Relaxed point defects in K3CaMg5Al3P8 (P1)

Each is one defect in a periodic cell, named by the atoms that it adds and removes. Nearby atoms may have rearranged, and its site needn't be the most stable one. Unless it was free, the lattice is the bulk crystal's, which may come from another functional.

K in place of one P atom (Al9Ca3K10Mg15P23, charge +1, atomic moments summing to 0.3 μB), relaxed in r2SCAN:
60
Lattice="-7.2421 -0.0698 7.5441 -7.2466 8.3544 -0.0098 -7.1628 -8.3218 -7.4639" pbc="T T T"
K -7.018 -7.745 -6.765
P -10.109 -1.042 -5.39
P -13.876 -2.96 -5.271
P -10.17 -5.199 -5.239
Mg -11.41 1.117 -4.721
Mg -7.73 -5.129 -4.586
Mg -11.375 -3.081 -4.6
Al -15.025 -1.132 -4.259
Al -13.936 0.965 -2.873
Al -10.307 3.195 -2.866
Al -10.202 -5.22 -2.782
Mg -10.225 -0.958 -2.77
Al -6.699 1.152 -2.85
Mg -6.574 -3.113 -2.706
Mg -17.432 -1.044 -2.677
Mg -13.739 -3.206 -2.616
P -7.758 -0.913 -2.159
P -11.568 1.174 -2.203
P -7.889 -5.319 -2.057
P -7.98 3.133 -2.083
P -11.484 -7.207 -2.031
P -11.217 -3.198 -1.986
P -4.068 -3.17 -1.999
P -15.01 -1.092 -1.86
K -2.476 1.216 -0.113
K -19.519 -1.393 -0.032
K -5.412 -0.988 0.029
K -9.05 1.044 0.033
K -12.566 -5.042 0.089
K -12.569 -0.969 0.072
K -16.288 1.063 0.109
K -12.729 3.093 0.064
K -5.543 3.122 0.08
Ca -9.093 5.2 0.134
Ca -16.176 -3.174 0.216
Ca -9.055 -3.128 0.218
P -10.069 -1.106 2.129
P -10.256 3.153 2.138
P -13.952 5.327 2.139
P -10.008 7.292 2.134
P -13.943 -3.017 2.194
P -17.506 3.197 2.214
P -6.683 0.938 2.347
P -13.969 0.953 2.305
Mg -11.458 0.975 2.717
Mg -11.448 5.264 2.794
Mg -11.467 -3.08 2.89
Al -15.083 -1.061 2.927
Al -7.827 -1.08 2.923
Mg -4.195 0.964 2.861
Mg -7.862 3.145 2.854
Mg -15.108 3.159 2.85
Al -10.308 3.075 4.578
Mg -10.251 -1.043 4.736
Al -6.651 1.057 4.741
Mg -13.84 5.148 4.757
P -11.615 1.128 5.248
P -7.767 -0.992 5.432
P -11.313 5.026 5.424
P -7.978 2.997 5.49

K in place of one P atom (Al9Ca3K10Mg15P23, charge -1, atomic moments summing to 0.3 μB), relaxed in r2SCAN:
60
Lattice="-7.2421 -0.0698 7.5441 -7.2466 8.3544 -0.0098 -7.1628 -8.3218 -7.4639" pbc="T T T"
K -14.389 0.444 -6.67
P -10.008 -1.123 -5.423
P -10.236 -5.159 -5.202
Mg -11.189 1.073 -4.958
Mg -11.468 -3.054 -4.59
Mg -7.794 -5.041 -4.499
Al -14.916 -1.091 -4.017
Al -13.615 1.177 -3.697
Al -10.278 3.186 -2.953
Al -6.707 1.176 -2.875
Mg -10.229 -0.956 -2.833
Al -10.242 -5.11 -2.725
Mg -6.571 -3.062 -2.7
Mg -13.843 -3.305 -2.551
Mg -17.451 -1.111 -2.636
P -11.529 1.207 -2.38
P -7.754 -0.862 -2.182
P -7.971 3.144 -2.123
P -11.492 -7.193 -2.016
P -4.037 -3.176 -2.03
P -11.347 -3.138 -1.976
P -8.022 -5.025 -1.912
P -15.192 -1.411 -1.678
K -2.506 1.249 -0.074
K -19.498 -1.353 -0.003
K -5.386 -0.998 0.019
K -12.624 -0.908 -0.038
K -16.179 1.045 -0.023
K -9.077 1.064 -0.018
K -12.742 3.061 -0.046
Ca -9.072 -3.138 0.099
K -5.57 3.129 0.096
K -12.632 -5.131 0.172
Ca -16.199 -3.242 0.246
Ca -9.073 5.221 0.199
P -10.063 -1.089 2.107
P -10.278 3.147 2.127
P -17.423 3.245 2.131
P -13.921 5.346 2.11
P -13.891 -2.998 2.197
P -6.779 5.332 2.214
P -9.96 7.302 2.2
P -6.661 0.918 2.339
P -13.952 0.97 2.278
Mg -11.461 0.965 2.705
Mg -11.445 -3.087 2.85
Mg -7.872 3.104 2.848
Mg -15.063 3.186 2.79
Mg -11.441 5.283 2.798
Al -15.027 -1.074 2.898
Al -7.821 -1.087 2.893
Mg -4.155 0.964 2.903
Al -10.335 3.055 4.574
Mg -10.239 -1.052 4.714
Al -6.648 1.016 4.749
Mg -13.855 5.138 4.734
P -11.623 1.105 5.244
P -7.767 -1.025 5.421
P -11.397 4.971 5.418
P -8.018 2.887 5.474

K in place of one P atom (Al9Ca3K10Mg15P23, charge -3, atomic moments summing to 0.4 μB), loosely relaxed in r2SCAN:
60
Lattice="-7.2421 -0.0698 7.5441 -7.2466 8.3544 -0.0098 -7.1628 -8.3218 -7.4639" pbc="T T T"
P -10.04 -1.07 -5.389
P -10.28 -5.127 -5.297
P -13.937 0.96 -5.181
Mg -11.41 1.011 -4.757
Mg -7.854 -5.141 -4.693
Mg -11.467 -3.059 -4.639
Al -15.064 -1.093 -4.481
Al -10.283 3.161 -2.954
Al -6.651 1.164 -2.867
Al -10.197 -5.227 -2.832
Mg -6.492 -3.119 -2.775
Mg -17.46 -1.007 -2.786
Mg -10.19 -1.013 -2.775
Al -13.857 1.159 -2.793
Mg -13.819 -3.125 -2.664
P -7.714 -0.941 -2.21
P -11.49 1.166 -2.204
P -7.985 3.12 -2.191
P -11.298 -7.165 -2.145
P -7.842 -5.18 -2.106
P -4.016 -3.187 -2.134
P -14.954 -0.894 -2.099
P -11.27 -3.209 -2.023
P -15.315 -4.966 -1.896
K -5.291 -1 -0.074
K -2.202 1.395 -0.054
K -12.771 -5.375 -0.039
Ca -9.052 -3.184 0.044
K -19.368 -0.961 -0.033
K -12.624 -1.023 -0.001
K -8.996 1.025 0.003
K -16.216 1.092 0.035
K -12.677 3.015 0.023
K -5.627 3.188 0.026
K -7.762 7.504 -0.03
Ca -16.291 -3.157 0.104
Ca -9.272 4.805 0.121
P -13.973 5.183 1.793
P -10.133 -1.188 1.868
P -13.934 -3.072 2.109
P -17.539 3.102 2.138
P -10.126 7.21 2.071
P -10.295 3.091 2.211
P -6.791 5.281 2.174
P -6.749 0.814 2.283
P -13.92 0.908 2.279
Al -7.877 -1.28 2.666
Mg -11.43 -3.106 2.785
Mg -11.389 0.869 2.777
Mg -4.303 0.98 2.833
Mg -15.089 3.154 2.782
Mg -11.606 5.215 2.809
Al -15.024 -1.112 2.898
Mg -7.861 2.96 3.055
Mg -9.803 -1.056 4.732
Al -6.968 0.164 4.718
Al -10.367 3.181 4.678
Mg -14.097 5.535 4.842
P -11.58 1.127 5.293
P -11.484 5.13 5.413

Ca in place of one P atom (Al9Ca4K9Mg15P23, charge +1), loosely relaxed in r2SCAN:
60
Lattice="-7.2421 -0.0698 7.5441 -7.2466 8.3544 -0.0098 -7.1628 -8.3218 -7.4639" pbc="T T T"
P -10.113 -1.055 -5.435
P -10.058 -5.22 -5.282
Al -14.647 -1.175 -4.944
Mg -11.377 -3.112 -4.706
Mg -11.622 1.016 -4.743
Mg -7.539 -4.911 -4.535
Ca -8.811 -7.348 -4.016
Al -10.249 3.174 -2.908
Al -10.25 -5.085 -2.767
Mg -13.79 -3.157 -2.8
Mg -17.319 -1.272 -2.771
Mg -10.213 -0.978 -2.816
Al -6.617 1.174 -2.846
Mg -6.514 -2.969 -2.671
Al -13.647 1.456 -2.74
P -14.778 -0.801 -2.382
P -11.361 -7.223 -2.237
P -7.754 -0.853 -2.19
P -11.404 1.216 -2.142
P -7.928 3.144 -2.109
P -11.316 -3.156 -2.035
P -4.027 -3.197 -2.044
P -7.949 -5.068 -1.905
K -1.782 0.984 -0.069
K -12.674 -5.243 0.048
K -19.749 -1.11 -0.046
K -12.603 -0.952 -0.005
K -5.387 -1.035 -0.015
K -16.251 1.004 0.049
K -9.037 1.041 0.023
K -5.438 3.012 0.009
K -12.688 3.14 0.115
Ca -9.067 5.11 0.091
Ca -9.095 -3.165 0.199
Ca -16.265 -3.265 0.266
P -6.636 5.052 1.995
P -13.897 -2.912 2.127
P -10.089 -1.146 2.089
P -13.984 5.272 2.109
P -10.089 7.165 2.051
P -17.584 3.085 2.185
P -10.288 3.112 2.164
P -6.771 0.884 2.265
P -13.932 0.971 2.302
Mg -4.372 0.858 2.655
Mg -11.445 -3.126 2.843
Mg -11.43 0.93 2.753
Mg -15.147 3.124 2.816
Mg -7.901 3.063 2.809
Mg -11.504 5.197 2.776
Al -7.849 -1.144 2.875
Al -15.084 -1.01 2.908
Al -10.279 3.049 4.617
Mg -10.211 -1.072 4.717
Al -6.629 1.046 4.666
Mg -13.816 5.141 4.745
P -7.724 -1.008 5.323
P -11.504 1.082 5.327
P -7.939 3.05 5.416
P -11.298 5.006 5.489

Ca in place of one P atom (Al9Ca4K9Mg15P23, charge +3), loosely relaxed in r2SCAN:
60
Lattice="-7.2421 -0.0698 7.5441 -7.2466 8.3544 -0.0098 -7.1628 -8.3218 -7.4639" pbc="T T T"
P -10.174 -0.999 -5.416
P -10.11 -5.186 -5.316
Ca -14.609 -0.481 -4.944
Mg -11.459 1.177 -4.686
Mg -7.676 -5.15 -4.591
Mg -11.369 -3.089 -4.636
Al -6.645 1.196 -2.853
Al -10.274 3.276 -2.898
Al -10.179 -5.154 -2.843
Mg -10.229 -0.92 -2.782
Mg -17.296 -0.792 -2.755
Mg -13.686 -3.074 -2.671
Mg -6.568 -3.022 -2.737
Al -13.782 1.312 -2.631
P -7.756 -0.842 -2.2
P -11.425 -7.123 -2.142
P -4.058 -3.104 -2.054
P -14.87 -0.852 -2.129
P -11.452 1.28 -2.128
P -7.912 3.196 -2.118
P -7.894 -5.14 -1.991
P -11.228 -3.167 -2.03
Ca -9.031 5.258 -0.216
K -19.642 -1.103 -0.125
K -5.42 -0.957 -0.068
K -1.912 1.144 -0.12
K -9.002 1.099 -0.004
K -5.413 3.168 -0.002
K -12.653 -5.166 0.063
Ca -9.109 -3.105 0.136
K -12.578 -0.951 0.061
K -16.284 1.103 0.097
K -12.692 3.185 0.074
Ca -16.184 -3.091 0.267
P -10.099 7.169 2.009
P -10.09 -1.014 2.093
P -6.836 5.183 2.11
P -14.099 5.301 2.051
P -13.958 -3 2.163
P -17.568 3.223 2.196
P -10.16 3.35 2.17
P -6.611 0.825 2.269
P -13.932 0.984 2.302
Mg -11.734 5.345 2.623
Mg -4.161 1.01 2.749
Mg -7.722 2.919 2.742
Mg -11.478 -3.013 2.835
Mg -11.443 1.029 2.766
Mg -15.161 3.129 2.807
Al -7.866 -1.083 2.867
Al -15.094 -1.029 2.911
Al -9.072 5.329 3.165
Al -10.241 3.073 4.641
Mg -10.228 -0.988 4.705
Al -6.583 1.054 4.676
Mg -13.835 5.187 4.664
P -11.085 5.199 5.231
P -11.518 1.186 5.319
P -7.921 3.096 5.349
P -7.728 -0.973 5.366

Ca in place of one P atom (Al9Ca4K9Mg15P23, charge +5), loosely relaxed in r2SCAN:
60
Lattice="-7.2421 -0.0698 7.5441 -7.2466 8.3544 -0.0098 -7.1628 -8.3218 -7.4639" pbc="T T T"
P -10.117 -1.115 -5.451
P -10.196 -5.241 -5.298
Ca -14.544 -0.488 -4.814
Mg -10.925 1.097 -4.74
Mg -11.409 -3.133 -4.614
Mg -7.974 -4.715 -4.512
Al -6.657 1.213 -2.877
Al -10.269 3.332 -2.918
Al -10.285 -5.229 -2.791
Mg -10.211 -1.028 -2.774
Mg -6.497 -2.97 -2.701
Mg -17.293 -0.795 -2.72
Mg -13.691 -3.105 -2.628
P -11.528 1.253 -2.317
P -7.757 -0.835 -2.218
Al -13.843 1.26 -2.231
P -11.466 -7.174 -2.08
P -7.935 3.202 -2.14
P -7.899 -5.159 -2.049
P -11.24 -3.206 -1.999
P -4.045 -3.087 -2.045
P -14.861 -0.836 -2.04
Ca -9.01 5.288 -0.217
K -19.654 -1.204 -0.124
K -5.416 -0.912 -0.054
K -1.982 1.117 -0.125
K -9.022 1.112 -0.019
K -5.468 3.143 0.008
K -12.671 -5.168 0.086
K -12.516 -0.981 0.09
K -16.313 1.115 0.095
K -12.625 3.241 0.098
Ca -16.184 -3.121 0.156
Ca -9.097 -3.045 0.165
P -14.083 5.327 2.038
P -13.908 -2.96 2.123
P -10.088 -0.999 2.097
P -10.026 7.204 2.063
P -17.542 3.265 2.157
P -10.165 3.348 2.164
P -6.855 5.202 2.184
P -6.629 0.826 2.292
P -13.939 0.995 2.265
Mg -11.727 5.377 2.617
Mg -11.456 -2.987 2.844
Mg -4.204 0.943 2.796
Mg -11.453 1.038 2.764
Mg -7.74 2.907 2.772
Mg -15.126 3.154 2.784
Al -7.872 -1.078 2.883
Al -15.055 -1.023 2.891
Al -9.114 5.291 3.167
Al -10.255 3.054 4.645
Mg -13.841 5.192 4.649
Mg -10.229 -0.96 4.708
Al -6.617 1.038 4.703
P -11.05 5.197 5.219
P -11.548 1.19 5.311
P -7.74 -0.988 5.387
P -7.942 3.087 5.388

Ca in place of one P atom (Al9Ca4K9Mg15P23, charge -1, atomic moments summing to 0.6 μB), relaxed in r2SCAN:
60
Lattice="-7.2421 -0.0698 7.5441 -7.2466 8.3544 -0.0098 -7.1628 -8.3218 -7.4639" pbc="T T T"
P -10.014 -1.072 -5.414
P -10.287 -5.115 -5.335
P -13.939 0.922 -5.298
Mg -11.407 0.99 -4.793
Mg -7.858 -5.175 -4.737
Mg -11.446 -3.032 -4.685
Al -15.052 -1.088 -4.517
Al -10.315 3.1 -2.968
Al -10.218 -5.198 -2.882
Al -6.638 1.111 -2.86
Mg -6.566 -3.164 -2.8
Mg -17.427 -0.992 -2.831
Mg -10.178 -1.017 -2.794
Al -13.868 1.116 -2.85
Mg -13.773 -3.127 -2.721
P -11.334 -7.154 -2.174
P -7.71 -0.968 -2.201
P -11.529 1.13 -2.233
P -8.01 3.036 -2.159
P -7.884 -5.249 -2.15
P -4.113 -3.29 -2.123
P -14.955 -0.926 -2.135
P -15.249 -5.063 -2.021
P -11.263 -3.208 -2.039
K -2.172 1.444 -0.078
Ca -7.773 7.459 -0.071
K -12.724 -5.318 0.013
K -19.313 -0.958 -0.046
K -12.591 -1.019 0.011
K -5.34 -1.012 -0.031
K -16.206 1.07 0.03
K -12.763 3.025 0.042
K -5.605 3.203 -0.005
Ca -9.366 4.741 -0.038
Ca -16.251 -3.153 0.097
K -8.999 0.95 0.051
Ca -9.062 -3.152 0.166
P -10.119 -1.183 2.032
P -13.994 5.25 2.007
P -10.078 7.243 1.987
P -13.942 -3.091 2.088
P -17.524 3.097 2.13
P -6.769 5.351 2.059
P -10.329 3.091 2.16
P -13.913 0.894 2.291
P -6.763 0.868 2.469
Mg -11.461 -3.141 2.812
Mg -11.402 0.869 2.799
Mg -4.261 1 2.767
Mg -15.096 3.112 2.819
Mg -11.559 5.234 2.774
Al -7.887 -1.19 2.878
Al -15.016 -1.126 2.892
Mg -7.901 3.109 2.888
Al -10.375 3.168 4.611
Mg -9.93 -1.211 4.878
Mg -14.127 5.352 4.874
Al -6.74 0.862 4.992
P -11.553 1.129 5.318
P -11.433 5.159 5.385

Ca in place of one P atom (Al9Ca4K9Mg15P23, charge -3), loosely relaxed in r2SCAN:
60
Lattice="-7.2421 -0.0698 7.5441 -7.2466 8.3544 -0.0098 -7.1628 -8.3218 -7.4639" pbc="T T T"
P -10.014 -1.061 -5.42
P -10.289 -5.11 -5.324
P -13.938 0.944 -5.263
Mg -11.394 1.01 -4.806
Mg -7.859 -5.138 -4.747
Mg -11.449 -3.031 -4.668
Al -15.052 -1.095 -4.456
Al -10.3 3.133 -3.008
Al -10.204 -5.225 -2.867
Al -6.649 1.174 -2.9
Mg -6.523 -3.132 -2.829
Mg -17.436 -0.988 -2.812
Mg -10.165 -1.01 -2.807
Al -13.852 1.154 -2.839
Mg -13.789 -3.115 -2.687
P -11.502 1.148 -2.254
P -11.289 -7.168 -2.163
P -7.851 -5.203 -2.167
P -4.082 -3.25 -2.183
P -7.697 -0.941 -2.244
P -8.015 3.082 -2.222
P -14.935 -0.886 -2.103
P -15.311 -4.958 -1.951
P -11.252 -3.206 -2.048
K -12.764 -5.369 -0.074
K -5.281 -0.978 -0.095
K -19.31 -0.941 -0.055
K -2.239 1.467 -0.107
Ca -9.347 4.753 -0.056
K -12.582 -1.007 -0.01
K -8.958 1 0.014
K -16.189 1.111 0.019
K -12.697 3.013 0.002
K -5.658 3.247 -0.005
Ca -9.039 -3.151 0.053
Ca -16.277 -3.132 0.063
Ca -7.785 7.519 0.089
P -13.965 5.225 1.755
P -10.102 -1.189 1.875
P -10.076 7.244 2.026
P -13.933 -3.07 2.056
P -17.526 3.108 2.094
P -6.77 5.344 2.137
P -10.303 3.103 2.177
P -13.893 0.918 2.252
P -6.748 0.843 2.352
Al -7.859 -1.267 2.734
Mg -11.421 -3.096 2.767
Mg -11.345 0.845 2.802
Mg -4.298 1 2.807
Mg -15.062 3.196 2.772
Mg -11.62 5.233 2.776
Al -15 -1.098 2.86
Mg -7.876 3.023 2.992
Al -10.386 3.214 4.633
Al -7.037 0.201 4.849
Mg -9.702 -1.169 4.979
Mg -14.181 5.594 5.112
P -11.605 1.182 5.295
P -11.47 5.176 5.381

Ca in place of one P atom (Al9Ca4K9Mg15P23, charge +2, atomic moments summing to 0.4 μB), loosely relaxed in r2SCAN:
60
Lattice="-7.2421 -0.0698 7.5441 -7.2466 8.3544 -0.0098 -7.1628 -8.3218 -7.4639" pbc="T T T"
P -10.168 -0.993 -5.41
P -10.099 -5.203 -5.306
Ca -14.634 -0.469 -4.897
Mg -11.378 -3.098 -4.662
Mg -11.489 1.183 -4.684
Mg -7.663 -5.16 -4.589
Al -6.63 1.201 -2.862
Al -10.273 3.268 -2.904
Al -10.19 -5.163 -2.839
Mg -6.574 -3.011 -2.751
Mg -10.233 -0.928 -2.788
Mg -13.756 -3.044 -2.715
Mg -17.294 -0.937 -2.747
Al -13.783 1.33 -2.573
P -11.402 -7.164 -2.151
P -7.753 -0.834 -2.207
P -4.063 -3.103 -2.078
P -14.85 -0.786 -2.097
P -11.446 1.287 -2.124
P -7.938 3.177 -2.124
P -7.895 -5.109 -1.982
P -11.253 -3.169 -2.046
Ca -9.02 5.285 -0.26
K -19.676 -1.057 -0.091
K -5.42 -0.972 -0.059
K -1.915 1.15 -0.13
K -12.653 -5.168 0.038
K -8.992 1.102 0.006
K -5.419 3.111 -0.002
Ca -9.102 -3.109 0.139
K -12.571 -0.956 0.06
K -16.289 1.104 0.091
K -12.671 3.22 0.086
Ca -16.225 -3.105 0.251
P -6.752 5.198 1.996
P -10.117 7.164 1.961
P -10.084 -1.018 2.085
P -14.076 5.297 2.077
P -13.963 -2.999 2.155
P -17.568 3.218 2.186
P -10.15 3.342 2.16
P -6.605 0.816 2.287
P -13.921 0.991 2.293
Mg -11.705 5.334 2.733
Mg -11.478 -3.016 2.823
Mg -4.136 0.971 2.759
Mg -11.416 1.059 2.754
Mg -7.685 2.935 2.761
Mg -15.157 3.135 2.81
Al -7.86 -1.096 2.882
Al -15.092 -1.019 2.901
Al -8.968 5.326 3.008
Al -10.236 3.172 4.642
Mg -10.244 -0.971 4.695
Al -6.581 1.046 4.698
Mg -13.84 5.171 4.736
P -11.509 1.207 5.294
P -7.755 -0.98 5.369
P -7.896 3.081 5.353
P -11.285 5.169 5.381

Ca in place of one P atom (Al9Ca4K9Mg15P23, charge +4, atomic moments summing to 0.2 μB), loosely relaxed in r2SCAN:
60
Lattice="-7.2421 -0.0698 7.5441 -7.2466 8.3544 -0.0098 -7.1628 -8.3218 -7.4639" pbc="T T T"
P -10.151 -1.049 -5.431
P -10.144 -5.206 -5.315
Ca -14.584 -0.476 -4.911
Mg -11.223 1.134 -4.723
Mg -7.789 -4.994 -4.568
Mg -11.39 -3.108 -4.629
Al -6.65 1.203 -2.869
Al -10.268 3.309 -2.913
Al -10.227 -5.188 -2.829
Mg -10.219 -0.973 -2.78
Mg -17.293 -0.794 -2.751
Mg -13.691 -3.084 -2.657
Mg -6.539 -2.996 -2.73
Al -13.811 1.287 -2.427
P -7.757 -0.839 -2.21
P -11.478 1.273 -2.216
P -11.441 -7.144 -2.123
P -4.055 -3.095 -2.057
P -14.859 -0.83 -2.111
P -7.922 3.202 -2.134
P -7.892 -5.146 -2.027
P -11.234 -3.186 -2.019
Ca -9.022 5.274 -0.229
K -19.647 -1.143 -0.135
K -5.415 -0.94 -0.067
K -1.933 1.129 -0.126
K -9.011 1.106 -0.014
K -5.439 3.158 -0.004
K -12.667 -5.176 0.069
K -12.557 -0.969 0.074
K -16.298 1.106 0.095
K -12.66 3.216 0.085
Ca -16.199 -3.125 0.235
Ca -9.105 -3.07 0.151
P -14.092 5.311 2.04
P -10.068 7.181 2.025
P -13.943 -2.988 2.145
P -10.09 -1.006 2.089
P -6.845 5.191 2.139
P -17.558 3.244 2.174
P -10.164 3.346 2.161
P -6.617 0.824 2.272
P -13.935 0.986 2.281
Mg -11.732 5.357 2.618
Mg -7.732 2.91 2.749
Mg -11.473 -2.999 2.833
Mg -11.448 1.034 2.76
Mg -4.177 0.982 2.761
Mg -15.144 3.138 2.79
Al -7.868 -1.082 2.868
Al -15.078 -1.026 2.901
Al -9.09 5.306 3.148
Al -10.249 3.068 4.639
Mg -10.228 -0.974 4.701
Al -6.597 1.047 4.68
Mg -13.833 5.19 4.654
P -11.071 5.201 5.225
P -11.532 1.189 5.311
P -7.733 -0.979 5.367
P -7.932 3.097 5.36

Ca in place of one P atom (Al9Ca4K9Mg15P23, charge -2, atomic moments summing to 0.3 μB), relaxed in r2SCAN:
60
Lattice="-7.2421 -0.0698 7.5441 -7.2466 8.3544 -0.0098 -7.1628 -8.3218 -7.4639" pbc="T T T"
P -10.013 -1.077 -5.409
P -10.287 -5.117 -5.324
P -13.94 0.921 -5.275
Mg -11.403 0.99 -4.789
Mg -7.861 -5.172 -4.733
Mg -11.441 -3.038 -4.664
Al -15.05 -1.102 -4.487
Al -10.308 3.104 -2.978
Al -10.219 -5.22 -2.869
Al -6.647 1.114 -2.872
Mg -6.54 -3.167 -2.811
Mg -17.431 -0.991 -2.82
Mg -10.171 -1.019 -2.786
Al -13.864 1.115 -2.835
Mg -13.771 -3.142 -2.706
P -11.352 -7.17 -2.174
P -7.7 -0.981 -2.212
P -11.525 1.135 -2.228
P -8.019 3.012 -2.18
P -7.874 -5.245 -2.146
P -4.085 -3.264 -2.149
P -14.954 -0.928 -2.113
P -11.253 -3.22 -2.03
K -2.216 1.449 -0.078
Ca -9.328 4.732 -0.064
K -12.733 -5.351 -0.002
K -19.319 -0.986 -0.05
K -12.608 -1.02 0
K -5.321 -1.012 -0.04
K -8.986 0.971 0.026
K -16.214 1.08 0.033
K -12.746 3.053 0.048
K -5.631 3.243 -0.02
Ca -7.79 7.49 -0.013
Ca -16.254 -3.169 0.065
Ca -9.042 -3.146 0.137
P -10.135 -1.183 1.91
P -14.003 5.28 2.003
P -10.076 7.239 2.012
P -13.939 -3.095 2.081
P -17.526 3.096 2.125
P -6.758 5.343 2.112
P -10.322 3.093 2.159
P -13.912 0.9 2.277
P -6.75 0.873 2.408
Mg -11.437 -3.116 2.792
Al -7.934 -1.155 2.849
Mg -11.384 0.85 2.785
Mg -4.271 0.996 2.775
Mg -15.084 3.145 2.823
Mg -11.578 5.229 2.796
Al -15.01 -1.126 2.884
Mg -7.891 3.093 2.894
Al -10.363 3.157 4.612
Mg -9.813 -1.172 4.919
Al -6.883 0.743 4.95
Mg -14.199 5.454 5.039
P -11.564 1.126 5.299
P -8.075 3.227 5.448
P -11.402 5.146 5.394

Ca in place of one Al atom (Al8Ca4K9Mg15P24, charge -1), relaxed in r2SCAN:
60
Lattice="-7.2421 -0.0698 7.5441 -7.2466 8.3544 -0.0098 -7.1628 -8.3218 -7.4639" pbc="T T T"
P -10.058 -1.077 -5.428
P -10.271 -5.149 -5.301
P -13.945 0.936 -5.284
Mg -11.464 -3.036 -4.679
Mg -11.433 1.01 -4.691
Mg -7.868 -5.178 -4.632
Al -15.061 -1.076 -4.556
Al -6.612 1.157 -2.862
Al -10.185 3.15 -2.873
Al -10.32 -5.113 -2.831
Mg -17.515 -1.062 -2.758
Mg -10.14 -1.007 -2.786
Mg -13.839 -3.226 -2.723
Mg -6.561 -3.096 -2.744
Ca -13.891 1.109 -2.547
P -7.671 -0.896 -2.208
P -11.492 -7.173 -2.142
P -11.205 1.178 -2.117
P -7.871 3.15 -2.119
P -8.099 -4.966 -1.954
P -11.374 -3.151 -2.025
P -4.027 -3.211 -2.046
P -15.154 -1.246 -2.021
K -12.594 -1.052 0.034
K -5.376 -1.002 -0.002
K -8.95 1.038 0.036
K -1.864 1.045 0.008
K -5.488 3.11 0.046
K -12.72 -5.286 0.121
Ca -16.28 -3.162 0.096
Ca -9.116 -3.18 0.136
K -19.839 -1.041 0.056
K -16.349 1.044 0.054
K -12.689 3.148 0.051
Ca -9.087 5.193 0.135
P -10.091 -1.138 2.093
P -10.292 3.136 2.148
P -13.974 5.296 2.089
P -6.783 5.287 2.093
P -10.144 7.223 2.075
P -13.937 -3.088 2.157
P -17.508 3.118 2.197
P -13.924 0.927 2.273
P -6.703 0.909 2.298
Mg -11.423 0.95 2.734
Mg -4.2 0.981 2.759
Mg -15.097 3.13 2.809
Mg -7.89 3.102 2.809
Mg -11.501 5.222 2.8
Mg -11.45 -3.15 2.851
Al -15.042 -1.109 2.887
Al -7.842 -1.112 2.875
Al -10.31 3.088 4.615
Mg -10.234 -1.069 4.72
Al -6.668 1.048 4.697
Mg -13.836 5.162 4.739
P -7.766 -1.01 5.334
P -11.517 1.11 5.317
P -7.994 2.992 5.404
P -11.383 5.049 5.45

Mg in place of one P atom (Al9Ca3K9Mg16P23, charge +3), relaxed in r2SCAN:
60
Lattice="-7.2421 -0.0698 7.5441 -7.2466 8.3544 -0.0098 -7.1628 -8.3218 -7.4639" pbc="T T T"
P -10.129 -1.019 -5.416
P -10.156 -5.173 -5.322
Mg -14.7 -0.535 -4.685
Mg -11.463 1.084 -4.699
Mg -7.754 -5.156 -4.6
Mg -11.371 -3.068 -4.63
Al -10.29 3.25 -2.898
Al -10.201 -5.166 -2.847
Mg -10.2 -0.934 -2.778
Al -6.628 1.196 -2.843
Mg -6.56 -3.057 -2.735
Mg -17.34 -0.776 -2.717
Mg -13.658 -3.074 -2.643
Al -13.829 1.191 -2.639
P -7.732 -0.856 -2.193
P -11.49 1.242 -2.159
P -11.455 -7.112 -2.13
P -14.92 -0.92 -2.07
P -7.92 3.194 -2.118
P -7.889 -5.209 -2.038
P -11.206 -3.169 -2.011
P -4.052 -3.118 -2.047
Ca -9.01 5.304 -0.192
K -5.392 -0.937 -0.06
K -1.833 1.12 -0.069
K -19.725 -1.057 -0.042
K -9.02 1.109 -0.002
K -5.424 3.201 -0.003
K -12.658 -5.172 0.068
Ca -9.1 -3.099 0.148
K -12.576 -0.963 0.077
K -16.288 1.096 0.109
K -12.682 3.171 0.07
Ca -16.195 -3.087 0.251
P -14.074 5.311 2.046
P -10.094 -1.021 2.092
P -10.015 7.244 2.057
P -13.95 -3.039 2.167
P -17.586 3.179 2.203
P -10.133 3.392 2.184
P -6.819 5.339 2.154
P -6.631 0.865 2.26
P -13.916 0.979 2.311
Mg -11.695 5.387 2.628
Mg -4.176 1.013 2.75
Mg -7.691 3 2.745
Mg -11.47 -3.035 2.84
Mg -11.422 1.051 2.774
Mg -15.161 3.126 2.809
Al -7.864 -1.073 2.857
Al -15.068 -1.049 2.914
Al -9.04 5.392 3.225
Mg -10.229 -0.989 4.705
Al -6.604 1.067 4.667
Al -10.238 3.093 4.65
Mg -13.826 5.189 4.661
P -7.729 -0.971 5.339
P -11.5 1.194 5.333
P -11.104 5.212 5.252
P -7.92 3.112 5.355
